Relaxed crystal structures

KVBr3 (P63/mmc), relaxed in r2SCAN:
{"group": "P6_3/mmc", "cell": {"a": 7.397, "c": 6.239}, "sites": [["K", "2d", "1/3", "2/3", 0.75], ["V", "2a", 0, 0, 0], ["Br", "6h", 0.1649, 0.3298, 0.25]]}

KVF3 (P63/mmc), relaxed in r2SCAN:
{"group": "P6_3/mmc", "cell": {"a": 5.802, "c": 5.163}, "sites": [["K", "2d", "1/3", "2/3", 0.75], ["V", "2a", 0, 0, 0], ["F", "6h", 0.1599, 0.3198, 0.25]]}

KVF3 (P63/mmc), relaxed in r2SCAN:
{"group": "P6_3/mmc", "cell": {"a": 5.709, "c": 5.584}, "sites": [["K", "2d", "1/3", "2/3", 0.75], ["V", "2a", 0, 0, 0], ["F", "6h", 0.1544, 0.3088, 0.25]]}

KVBr2F (Pnma), relaxed in r2SCAN:
{"group": "Pnma", "cell": {"a": 12.306, "b": 5.918, "c": 6.992}, "sites": [["V", "4a", 0, 0, 0], ["K", "4c", 0.705, 0.25, 0.9809], ["F", "4c", 0.9122, 0.25, 0.1318], ["Br", "4c", 0.1765, 0.25, 0.0445], ["Br", "4c", 0.9575, 0.25, 0.6934]]}

KVBr3 (Pnma), relaxed in r2SCAN:
{"group": "Pnma", "cell": {"a": 6.413, "b": 7.412, "c": 12.457}, "sites": [["K", "4c", 0.2396, 0.25, 0.0893], ["V", "4c", 0.0952, 0.25, 0.7499], ["Br", "4c", 0.3468, 0.25, 0.5826], ["Br", "8d", 0.1538, 0.5061, 0.3345]]}

KVBr3 (P63/m), relaxed in r2SCAN:
{"group": "P6_3/m", "cell": {"a": 7.427, "c": 6.209}, "sites": [["K", "2d", "2/3", "1/3", 0.25], ["V", "2b", 0, 0, 0], ["Br", "6h", 0.1151, 0.3261, 0.25]]}

KVBr3 (P21/c), relaxed in r2SCAN:
{"group": "P2_1/c", "cell": {"a": 7.434, "b": 6.357, "c": 14.604, "beta": 120.3}, "sites": [["K", "4e", 0.1614, 0.2536, 0.4153], ["V", "4e", 0.4997, 0.0884, 0.25], ["Br", "4e", 0.1755, 0.1605, 0.6892], ["Br", "4e", 0.2923, 0.6606, 0.5853], ["Br", "4e", 0.3843, 0.6612, 0.8549]]}

K2V2Br5F (Pmn21), relaxed in r2SCAN:
{"group": "Pmn2_1", "cell": {"a": 6.053, "b": 12.758, "c": 7.262}, "sites": [["V", "4b", 0.244, 0.7356, 0], ["K", "2a", 0, 0.4505, 0.9995], ["K", "2a", 0.5, 0.0636, 0.0651], ["F", "2a", 0, 0.6528, 0.1326], ["Br", "2a", 0, 0.9026, 0.0618], ["Br", "2a", 0, 0.6865, 0.7096], ["Br", "2a", 0.5, 0.8492, 0.7901], ["Br", "2a", 0.5, 0.5686, 0.9577], ["Br", "2a", 0.5, 0.7806, 0.2843]]}

K2V2Br5F (P21), relaxed in r2SCAN:
{"group": "P2_1", "cell": {"a": 12.607, "b": 7.339, "c": 6.138, "beta": 89.1}, "sites": [["V", "2a", 0.7335, 0, 0.1237], ["V", "2a", 0.7301, 0.0044, 0.6322], ["K", "2a", 0.4528, 0.903, 0.8688], ["K", "2a", 0.0788, 0.0192, 0.2499], ["F", "2a", 0.6435, 0.1273, 0.8877], ["Br", "2a", 0.8967, 0.0794, 0.871], ["Br", "2a", 0.6927, 0.7128, 0.8777], ["Br", "2a", 0.8542, 0.8086, 0.3758], ["Br", "2a", 0.5659, 0.9396, 0.3761], ["Br", "2a", 0.7669, 0.2879, 0.3772]]}
